Relaxed surfaces of Ta2Mg2GeO9 (R3c)

Miller indices refer to the conventional cell with roughly a = 5.0 Å, c = 39.7 Å. A slab's termination, or an adsorbate's site, needn't be the most stable one. Unless it was free, the lattice is the bulk crystal's, which may come from another functional.

A (11-20) slab (10 Ge, 20 Mg, 90 O and 20 Ta atoms), relaxed in r2SCAN:
140
Lattice="8.6966 0 0 2.8989 13.252 0 0 0 26.8777" pbc="T T F"
O 6.103 12.525 7.311
O 6.021 8.155 7.359
O 2.839 11.353 7.38
O 9.12 2.742 7.489
O 2.724 7.644 7.542
O 3.247 3.227 7.56
O 6.184 3.756 7.582
O 8.549 7.013 7.589
O 8.847 12.234 7.719
Mg 7.296 5.4 7.991
Ge 7.463 8.329 8.227
Mg 4.518 11.865 8.202
Mg 7.425 2.155 8.332
Mg 4.325 8.6 8.325
Ge 1.822 2.482 8.412
Ta 4.605 4.093 8.548
Ta 1.62 6.653 8.549
Ta 10.144 10.957 8.466
Ta 7.338 13.096 8.504
O 8.652 9.598 8.641
O 2.981 5.347 9.018
O 2.815 1.132 9.074
O 5.664 1.334 9.144
O 5.424 10.147 9.101
O 8.847 5.169 9.201
O 5.642 5.69 9.154
O 8.62 0.844 9.27
O 2.734 9.728 9.411
O 7.15 7.717 9.915
O 7.147 11.983 9.994
O 1.573 3.21 10.111
O 10.18 7.624 10.119
O 10.138 11.961 10.063
O 7.189 3.127 10.169
O 4.403 3.254 10.218
O 4.245 7.771 10.233
O 4.342 12.143 10.245
Ta 8.59 4.261 10.84
Ta 5.625 10.793 10.815
Ta 8.654 0.047 10.893
Ge 5.811 2.06 10.902
Mg 2.821 4.648 10.93
Ta 5.691 6.677 10.906
Mg 2.836 1.787 10.97
Mg 8.597 8.465 11.006
Ge 2.818 8.813 10.962
Mg 8.606 11.34 11.129
O 7.222 5.445 11.547
O 4.5 1.023 11.727
O 7.106 0.994 11.65
O 10.003 9.83 11.748
O 7.24 9.865 11.713
O 1.219 5.446 11.804
O 4.447 5.432 11.767
O 4.238 9.858 11.818
O 1.227 1.109 11.906
O 5.808 3.186 12.549
O 2.717 7.735 12.458
O 5.931 7.75 12.507
O 5.91 12.086 12.452
O 2.81 3.203 12.56
O 2.72 11.993 12.592
O 8.648 3.23 12.672
O 8.568 7.715 12.816
O 8.699 12.07 12.9
Mg 7.199 1.85 13.436
Ge 1.382 2.23 13.421
Ta 4.379 4.23 13.395
Mg 7.278 4.711 13.418
Ta 10.058 6.597 13.433
Mg 4.3 8.476 13.442
Ta 7.159 13.223 13.444
Ge 7.18 8.856 13.457
Ta 10.177 10.856 13.483
Mg 4.379 11.337 13.46
O 2.901 5.444 13.978
O 2.77 1.089 14.061
O 5.749 9.856 14.205
O 5.619 5.367 14.285
O 2.909 9.812 14.329
O 8.608 9.829 14.318
O 5.616 1.109 14.42
O 8.83 1.124 14.371
O 8.808 5.46 14.426
O 7.025 7.735 14.972
O 4.206 3.204 15.13
O 7.137 3.232 15.06
O 7.016 12.072 15.074
O 10.245 12.058 15.111
O 1.442 3.239 15.164
O 4.207 7.62 15.227
O 10.297 7.649 15.151
O 4.323 12.071 15.33
Mg 2.808 4.714 15.748
Mg 2.799 1.839 15.871
Ge 5.717 2.187 15.916
Mg 8.633 8.413 15.908
Mg 8.619 11.274 15.948
Ta 8.59 0.051 15.972
Ta 5.755 6.673 15.984
Ge 2.912 8.686 15.976
Ta 5.691 10.887 16.038
Ta 8.524 4.167 16.062
O 7.144 1.145 16.644
O 7.241 5.517 16.633
O 4.29 9.753 16.709
O 10.201 9.88 16.66
O 4.382 0.998 16.759
O 4.34 5.335 16.815
O 7.371 9.836 16.767
O 1.349 5.357 16.884
O 1.352 1.091 16.963
O 5.633 3.102 17.467
O 5.721 7.47 17.608
O 2.765 7.96 17.734
O 5.948 11.795 17.676
O 2.743 12.316 17.724
O 8.323 3.521 17.777
O 8.613 7.758 17.804
O 8.779 11.973 17.86
O 2.854 2.972 18.237
Ta 4.519 0.027 18.329
Ta 10.403 10.719 18.33
Ta 4.347 4.331 18.412
Ta 1.54 6.47 18.374
Mg 4.526 8.781 18.545
Ge 7.619 9.108 18.466
Mg 7.224 1.974 18.553
Ge 1.665 1.703 18.65
Mg 7.417 5.239 18.676
Mg 4.397 12.026 18.886
O 3.049 5.608 19.159
O 2.752 0.387 19.289
O 5.623 1.018 19.335
O 9.045 9.853 19.318
O 3.285 10.382 19.296
O 6.221 9.368 19.388
O 8.92 1.529 19.519
O 5.738 4.727 19.498
O 9.002 5.899 19.567

A (1 0 -1 10) slab (8 Ge, 16 Mg, 72 O and 16 Ta atoms), relaxed in r2SCAN with the first 46 atoms held:
112
Lattice="5.021 0 0 0 19.6393 0 0 0 26.9713" pbc="T T F"
O 0.864 1.258 11.63
O 1.646 11.078 11.63
Mg 2.51 9.127 11.69
Mg 0 18.947 11.69
Ta 0 3.08 11.86
Ta 2.51 12.9 11.86
O 4.34 4.913 11.973
O 3.192 14.733 11.973
Ta 0 6.831 12.054
Ta 2.51 16.65 12.054
O 0.666 8.647 12.294
O 1.845 18.466 12.294
Ge 2.51 0.602 12.422
Ge 0 10.422 12.422
O 3.29 2.366 12.643
Mg 2.51 4.41 12.553
O 4.241 12.185 12.643
Mg 0 14.23 12.553
O 1.613 6.105 13.062
O 0.897 15.924 13.062
O 3.478 9.767 13.318
O 4.053 19.587 13.318
O 0.866 3.47 13.653
O 1.644 13.29 13.653
O 4.089 6.975 13.858
O 3.442 16.795 13.858
O 1.634 0.799 14.097
O 0.877 10.619 14.097
Mg 2.51 2.517 14.624
O 3.375 4.467 14.565
Mg 0 12.337 14.624
O 4.157 14.287 14.565
Ta 2.51 6.289 14.794
Ta 0 16.109 14.794
O 1.829 8.123 14.907
O 0.681 17.942 14.907
Ta 0 0.22 14.988
Ta 2.51 10.04 14.988
O 4.355 2.036 15.228
O 3.176 11.856 15.228
Ge 0 3.811 15.356
Ge 2.51 13.631 15.356
Mg 0 7.619 15.487
Mg 2.51 17.439 15.487
O 0.78 5.575 15.577
O 1.731 15.394 15.577
O 3.364 3.319 7.549
O 4.168 13.138 7.549
O 3.898 0.581 8.016
O 3.634 10.401 8.016
Mg 4.862 2.313 8.295
O 0.778 4.229 8.295
Mg 2.67 12.133 8.295
O 1.732 14.048 8.295
Mg 4.936 5.873 8.799
O 4.22 7.857 8.762
Mg 2.595 15.692 8.799
O 3.311 17.677 8.762
O 1.632 1.684 8.933
O 0.878 11.503 8.933
Ta 2.391 3.623 9.02
Ta 0.12 13.443 9.02
O 3.005 5.624 9.098
Ta 4.922 9.807 9.098
O 4.526 15.444 9.098
Ta 2.609 19.626 9.098
O 1.696 8.785 9.436
O 0.815 18.605 9.436
Ge 2.662 7.304 9.578
Ge 4.87 17.124 9.578
O 4.067 2.987 10.154
O 3.464 12.807 10.154
O 0.905 6.544 10.431
O 1.605 16.364 10.431
O 3.37 0.252 10.809
O 4.161 10.071 10.809
O 1.549 3.805 11.007
O 0.961 13.624 11.007
O 3.333 7.417 11.273
O 4.199 17.236 11.273
O 4.034 9.288 16.112
O 3.497 19.108 16.112
O 1.629 3.15 16.305
O 0.881 12.97 16.305
O 3.525 6.61 16.563
O 4.006 16.43 16.563
O 1.019 0.385 16.89
O 1.492 10.205 16.89
O 4.3 4.014 17.141
O 3.231 13.834 17.141
Mg 0.219 5.654 17.531
Mg 2.292 15.474 17.531
O 0.883 7.576 17.575
O 1.627 17.396 17.575
Ta 2.545 3.334 17.889
Ta 0 9.516 17.923
Ta 4.986 13.154 17.889
Ta 2.51 19.336 17.923
Ge 2.554 7.118 17.964
Ge 4.977 16.937 17.964
O 3.401 1.552 18.138
O 4.131 11.372 18.138
O 2.125 5.397 18.41
O 0.386 15.217 18.41
Mg 0.268 1.273 18.631
Mg 2.243 11.093 18.631
O 3.535 8.31 18.739
O 3.997 18.13 18.739
O 1.217 2.934 19.061
O 1.293 12.754 19.061
O 0.975 9.815 19.419
O 1.535 19.634 19.419

A (01-12) slab (6 Ge, 12 Mg, 54 O and 12 Ta atoms), relaxed in r2SCAN with the first 28 atoms held:
84
Lattice="5.021 0 0 0 13.5653 0 0 0 27.017" pbc="T T F"
O 1.731 1.287 11.698
O 0.78 8.069 11.698
Ta 0 2.323 11.923
Ta 2.51 9.105 11.923
O 3.442 3.476 12.048
O 4.089 10.259 12.048
O 1.845 5.668 12.709
O 0.666 12.451 12.709
Mg 0 6.432 12.822
Mg 2.51 13.214 12.822
O 4.155 0.967 13.16
O 3.377 7.75 13.16
Mg 2.51 2.39 13.422
Mg 0 9.172 13.422
O 0.681 3.144 13.566
O 1.829 9.927 13.566
O 4.053 5.344 14.192
O 3.478 12.126 14.192
Ge 2.51 6.447 14.309
Ge 0 13.229 14.309
O 1.646 0.678 14.48
O 0.864 7.461 14.48
O 3.408 2.799 15.143
O 4.124 9.582 15.143
Ta 0 4.036 15.265
O 1.634 5.097 15.319
Ta 2.51 10.818 15.265
O 0.877 11.88 15.319
O 4.079 2.282 7.316
O 3.452 9.064 7.316
O 1.455 4.182 7.381
O 1.056 10.964 7.381
Ta 2.632 3.013 8.133
Ta 4.899 9.796 8.133
Mg 4.88 0.83 8.557
O 4.281 6.572 8.6
Mg 2.651 7.612 8.557
O 3.25 13.354 8.6
Mg 0.185 4.892 8.713
Mg 2.326 11.674 8.713
O 1.577 1.723 9.02
O 0.933 8.506 9.02
O 3.44 4.119 9.418
O 4.092 10.901 9.418
O 1.535 6.134 9.832
O 0.976 12.917 9.832
Ge 2.547 0.504 10.102
Ge 4.984 7.287 10.102
O 4.103 1.554 10.364
O 3.429 8.337 10.364
O 0.96 3.72 10.896
O 1.55 10.503 10.896
Ta 2.52 4.926 11.043
Ta 5.012 11.709 11.043
O 4.18 5.956 11.171
O 3.351 12.739 11.171
O 4.234 0.361 15.86
O 3.298 7.143 15.86
Ta 2.539 1.386 16.131
Ta 4.993 8.168 16.131
O 1.049 2.63 16.533
O 1.461 9.413 16.533
O 4.127 4.698 16.947
O 3.404 11.48 16.947
Mg 2.399 5.803 17.03
Mg 0.111 12.586 17.03
O 1.733 0.16 17.514
O 0.777 6.942 17.514
O 3.495 2.191 17.746
O 4.036 8.974 17.746
Mg 0.214 1.4 18.414
Ge 4.745 5.524 18.443
Mg 2.297 8.183 18.414
Ge 2.787 12.307 18.443
O 1.363 4.746 18.454
O 1.147 11.529 18.454
O 3.382 6.572 18.696
O 4.15 13.355 18.696
Ta 2.572 3.352 18.901
Ta 4.959 10.135 18.901
O 4.049 4.207 19.673
O 3.483 10.989 19.673
O 1.501 2.195 19.756
O 1.009 8.978 19.756

A (01-18) slab (8 Ge, 16 Mg, 72 O and 16 Ta atoms), relaxed in r2SCAN with the first 44 atoms held:
112
Lattice="5.021 0 0 0 17.6088 0 0 0 27.5229" pbc="T T F"
O 0.897 4.948 11.47
O 4.124 13.753 11.47
Ta 0 3.221 11.693
Ta 0 12.025 11.693
O 1.543 7.636 11.865
O 3.478 16.44 11.865
O 4.155 1.437 12.122
O 0.866 10.241 12.122
Ta 2.51 5.972 12.174
Ta 2.51 14.777 12.174
O 3.442 4.171 12.358
O 1.579 12.976 12.358
Ge 0 8.546 12.5
Ge 0 17.35 12.5
O 4.144 6.876 12.733
O 0.877 15.681 12.733
Mg 2.51 2.557 13.037
Mg 2.51 11.361 13.037
O 1.646 0.547 13.139
O 3.375 9.352 13.139
O 0.681 3.148 13.528
O 4.34 11.952 13.528
O 1.845 5.772 13.995
O 3.176 14.577 13.995
O 0.78 8.363 14.268
O 4.241 17.168 14.268
Mg 0 6.386 14.462
Mg 0 15.191 14.462
O 3.408 2.085 14.743
O 1.613 10.889 14.743
Ta 2.51 0.358 14.965
Ta 2.51 9.162 14.965
O 4.053 4.772 15.138
O 0.968 13.577 15.138
Ta 0 3.109 15.446
O 3.377 7.378 15.394
Ta 0 11.913 15.446
O 1.644 16.182 15.394
O 0.932 1.308 15.631
O 4.089 10.112 15.631
Ge 2.51 5.682 15.772
Ge 2.51 14.487 15.772
O 1.634 4.013 16.006
O 3.387 12.817 16.006
O 3.273 2.496 7.457
O 1.748 11.3 7.457
Mg 4.952 3.303 7.846
O 4.13 5.15 7.804
Mg 0.069 12.107 7.846
O 0.891 13.954 7.804
O 3.538 7.782 8.085
O 1.483 16.587 8.085
O 0.889 1.636 8.511
Ta 2.71 6.096 8.489
O 4.132 10.44 8.511
Ta 2.311 14.9 8.489
O 1.617 4.315 8.688
O 3.404 13.119 8.688
O 0.95 7.022 8.815
O 4.071 15.827 8.815
Ge 2.54 2.518 9.023
Ta 4.96 8.777 9.005
Ge 2.481 11.323 9.023
Ta 0.061 17.581 9.005
O 3.39 0.792 9.457
O 1.631 9.596 9.457
Mg 0.117 5.323 9.654
Mg 4.904 14.127 9.654
O 4.188 3.369 9.927
O 0.833 12.173 9.927
O 3.278 6.031 10.264
O 1.743 14.836 10.264
O 4.302 8.585 10.738
O 0.719 17.39 10.738
O 1.708 2.397 10.965
O 3.313 11.201 10.965
Mg 2.542 0.502 11.193
Mg 2.479 9.306 11.193
Mg 0.004 8.404 16.28
Mg 5.017 17.209 16.28
O 0.94 6.54 16.409
O 4.081 15.345 16.409
O 3.192 0.309 16.852
O 1.829 9.113 16.852
O 4.276 2.805 17.224
O 0.745 11.609 17.224
O 3.418 5.54 17.511
O 1.603 14.344 17.511
Mg 2.445 3.571 17.85
Mg 2.576 12.375 17.85
O 4.262 8.164 18.04
O 0.759 16.968 18.04
Ta 0.022 6.244 18.412
Ta 4.999 15.048 18.412
Ta 2.474 0.118 18.572
Ta 2.547 8.922 18.572
O 1.398 1.943 18.778
O 1.09 4.7 18.776
O 3.623 10.747 18.778
O 3.931 13.505 18.776
Ge 4.745 2.533 18.966
Ge 0.276 11.338 18.966
O 1.789 7.277 19.083
O 3.232 16.081 19.083
O 3.878 1.059 19.449
O 1.143 9.864 19.449
O 3.628 3.694 19.604
O 1.393 12.499 19.604
Mg 2.661 5.457 19.739
Mg 2.36 14.261 19.739
O 4.301 6.397 20.056
O 0.72 15.201 20.056
